Relaxed crystal structures

Li5GaS4 (P21/m), relaxed in r2SCAN:
{"group": "P2_1/m", "cell": {"a": 6.873, "b": 7.812, "c": 6.248, "beta": 90.72}, "sites": [["Ga", "2e", 0.3281, 0.25, 0.8712], ["S", "2e", 0.3268, 0.25, 0.2385], ["S", "2e", 0.6364, 0.25, 0.7473], ["S", "4f", 0.1687, 0.0136, 0.7432], ["Li", "2e", 0.6663, 0.25, 0.1551], ["Li", "4f", 0.8336, 0.0135, 0.8551], ["Li", "2e", 0.039, 0.25, 0.4907], ["Li", "2d", 0.5, 0, 0.5]]}
